Relaxed structures: Al

In pure Al, one Al atom in 48 was replaced by Sn or Hg. All runs used one cell of 48 atoms, in which the atoms and the lattice relaxed.

Sn substituting for Al in Al (P63/mmc), 1 in 48, relaxed in r2SCAN:
{"group": "P-62m", "cell": {"a": 9.796, "c": 9.393}, "sites": [["Al", "1b", 0, 0, 0.5], ["Al", "2c", "1/3", "2/3", 0], ["Al", "2d", "1/3", "2/3", 0.5], ["Al", "3f", 0, 0.5009, 0], ["Al", "3g", 0, 0.5004, 0.5], ["Al", "6i", 0, 0.1713, 0.2576], ["Al", "6i", 0, 0.6683, 0.2492], ["Al", "6j", 0.17, 0.3424, 0], ["Al", "6k", 0.1669, 0.8313, 0.5], ["Al", "12l", 0.1664, 0.502, 0.2508], ["Sn", "1a", 0, 0, 0]]}

Sn substituting for Al in Al (P63/mmc), 1 in 48, relaxed in PBEsol:
{"group": "P-62m", "cell": {"a": 9.836, "c": 9.5}, "sites": [["Al", "1b", 0, 0, 0.5], ["Al", "2c", "1/3", "2/3", 0], ["Al", "2d", "1/3", "2/3", 0.5], ["Al", "3f", 0, 0.5011, 0], ["Al", "3g", 0, 0.5007, 0.5], ["Al", "6i", 0, 0.171, 0.2575], ["Al", "6i", 0, 0.6684, 0.2491], ["Al", "6j", 0.1697, 0.3421, 0], ["Al", "6k", 0.1669, 0.8315, 0.5], ["Al", "12l", 0.1664, 0.5019, 0.2509], ["Sn", "1a", 0, 0, 0]]}

Sn substituting for Al in Al (P63/mmc), 1 in 48, relaxed in HSE06:
{"group": "P-62m", "cell": {"a": 9.862, "c": 9.532}, "sites": [["Al", "1b", 0, 0, 0.5], ["Al", "2c", "1/3", "2/3", 0], ["Al", "2d", "1/3", "2/3", 0.5], ["Al", "3f", 0, 0.5012, 0], ["Al", "3g", 0, 0.5006, 0.5], ["Al", "6i", 0, 0.1711, 0.2579], ["Al", "6i", 0, 0.6686, 0.2489], ["Al", "6j", 0.1698, 0.3424, 0], ["Al", "6k", 0.1669, 0.8312, 0.5], ["Al", "12l", 0.1663, 0.502, 0.2509], ["Sn", "1a", 0, 0, 0]]}

Hg substituting for Al in Al (P63/mmc), 1 in 48, relaxed in r2SCAN:
{"group": "P-62m", "cell": {"a": 9.752, "c": 9.422}, "sites": [["Al", "1b", 0, 0, 0.5], ["Al", "2c", "1/3", "2/3", 0], ["Al", "2d", "1/3", "2/3", 0.5], ["Al", "3f", 0, 0.5008, 0], ["Al", "3g", 0, 0.5002, 0.5], ["Al", "6i", 0, 0.1695, 0.2554], ["Al", "6i", 0, 0.6676, 0.2492], ["Al", "6j", 0.1687, 0.3389, 0], ["Al", "6k", 0.167, 0.8318, 0.5], ["Al", "12l", 0.1664, 0.5011, 0.2502], ["Hg", "1a", 0, 0, 0]]}

Hg substituting for Al in Al (P63/mmc), 1 in 48, relaxed in PBEsol:
{"group": "P-62m", "cell": {"a": 9.797, "c": 9.514}, "sites": [["Al", "1b", 0, 0, 0.5], ["Al", "2c", "1/3", "2/3", 0], ["Al", "2d", "1/3", "2/3", 0.5], ["Al", "3f", 0, 0.5008, 0], ["Al", "3g", 0, 0.5002, 0.5], ["Al", "6i", 0, 0.1691, 0.255], ["Al", "6i", 0, 0.6677, 0.249], ["Al", "6j", 0.1684, 0.3384, 0], ["Al", "6k", 0.1669, 0.8319, 0.5], ["Al", "12l", 0.1663, 0.5009, 0.2502], ["Hg", "1a", 0, 0, 0]]}

Hg substituting for Al in Al (P63/mmc), 1 in 48, relaxed in HSE06:
{"group": "P-62m", "cell": {"a": 9.817, "c": 9.553}, "sites": [["Al", "1a", 0, 0, 0], ["Al", "2c", "1/3", "2/3", 0], ["Al", "2d", "1/3", "2/3", 0.5], ["Al", "3f", 0, 0.5003, 0], ["Al", "3g", 0, 0.5011, 0.5], ["Al", "6i", 0, 0.1693, 0.2444], ["Al", "6i", 0, 0.6678, 0.2512], ["Al", "6j", 0.1669, 0.8317, 0], ["Al", "6k", 0.1684, 0.3389, 0.5], ["Al", "12l", 0.1662, 0.5009, 0.2497], ["Hg", "1b", 0, 0, 0.5]]}
